Relaxed structures: LiAuH2

Films of LiAuH2 were cut with (10-10) or (11-20) faces. Each has the bulk's composition, and bare surfaces. Indices refer to the conventional cell of the ordered crystal (R-3m). The in-plane lattice was held at the bulk's, and all atoms relaxed.

The (10-10) surface of LiAuH2 (R-3m), 9.1 Å film, relaxed in HSE06:
40
Lattice="3.2295 0 0 0 14.3649 0 0 0 21.1504" pbc="T T F"
H 1.615 0.937 6.189
Au 1.615 2.562 6.317
H 1.615 4.224 6.267
Li 1.615 9.76 6.813
H 0 13.56 7.141
Li 0 4.548 7.272
H 0 10.275 7.283
Au 0 11.944 7.277
Li 1.615 0.214 7.889
H 1.615 5.573 8.235
Au 1.615 7.198 8.326
H 1.615 8.847 8.369
H 0 0.754 9.072
Au 0 2.402 9.138
H 0 4.054 9.207
Li 0 9.55 9.279
H 1.615 13.62 10.01
H 1.615 10.329 10.079
Au 1.615 11.985 10.06
Li 1.615 4.672 10.201
Li 0 0.116 10.949
H 0 5.534 11.14
Au 0 7.168 11.09
H 0 8.824 11.071
H 1.615 0.734 11.944
Li 1.615 9.604 11.872
Au 1.615 2.386 12.013
H 1.615 4.035 12.078
H 0 10.306 12.782
Au 0 11.956 12.824
H 0 13.58 12.915
Li 0 4.575 13.261
Li 1.615 0.241 13.878
Au 1.615 7.21 13.874
H 1.615 8.878 13.868
H 1.615 5.593 14.009
Li 0 9.393 14.337
Au 0 2.226 14.833
H 0 0.564 14.883
H 0 3.851 14.962

The (10-10) surface of LiAuH2 (R-3m), 9.1 Å film, relaxed in PBEsol:
40
Lattice="3.1371 0 0 0 14.1803 0 0 0 21.1504" pbc="T T F"
H 1.569 0.884 6.293
H 1.569 4.17 6.358
Au 1.569 2.507 6.466
Li 1.569 9.667 6.829
H 0 13.419 7.12
Li 0 4.543 7.35
Au 0 11.818 7.408
H 0 10.146 7.47
Li 1.569 0.167 7.993
H 1.569 5.463 8.323
Au 1.569 7.09 8.418
H 1.569 8.74 8.402
H 0 0.719 9.117
Au 0 2.371 9.176
H 0 4.025 9.232
Li 0 9.42 9.294
H 1.569 13.485 9.986
H 1.569 10.19 10.092
Au 1.569 11.849 10.064
Li 1.569 4.612 10.202
Li 0 0.115 10.948
Au 0 7.058 11.087
H 0 8.717 11.059
H 0 5.422 11.165
H 1.569 0.701 11.918
Li 1.569 9.487 11.856
Au 1.569 2.356 11.974
H 1.569 4.008 12.034
H 0 10.167 12.748
Au 0 11.817 12.732
H 0 13.444 12.828
Li 0 4.559 13.158
Au 1.569 7.09 13.743
H 1.569 8.761 13.68
Li 1.569 0.183 13.801
H 1.569 5.488 14.03
Li 0 9.241 14.322
Au 0 2.22 14.685
H 0 0.557 14.793
H 0 3.842 14.857

The (10-10) surface of LiAuH2 (R-3m), 9.1 Å film, relaxed in r2SCAN:
40
Lattice="3.2146 0 0 0 14.3476 0 0 0 21.1504" pbc="T T F"
H 1.607 0.941 6.201
Au 1.607 2.562 6.347
H 1.607 4.22 6.277
Li 1.607 9.742 6.797
H 0 13.524 7.167
Li 0 4.559 7.279
H 0 10.25 7.334
Au 0 11.913 7.327
Li 1.607 0.21 7.903
H 1.607 5.569 8.263
Au 1.607 7.19 8.357
H 1.607 8.835 8.38
H 0 0.757 9.074
Au 0 2.4 9.142
H 0 4.047 9.211
Li 0 9.539 9.279
H 1.607 13.606 10.009
H 1.607 10.324 10.086
Au 1.607 11.976 10.065
Li 1.607 4.656 10.202
Li 0 0.126 10.948
H 0 5.524 11.142
Au 0 7.154 11.086
H 0 8.806 11.064
H 1.607 0.735 11.939
Li 1.607 9.591 11.871
Au 1.607 2.382 12.008
H 1.607 4.026 12.077
H 0 10.295 12.77
Au 0 11.94 12.793
H 0 13.561 12.888
Li 0 4.573 13.247
Au 1.607 7.217 13.823
H 1.607 8.88 13.817
Li 1.607 0.224 13.872
H 1.607 5.606 13.983
Li 0 9.388 14.353
Au 0 2.221 14.803
H 0 0.562 14.873
H 0 3.841 14.95
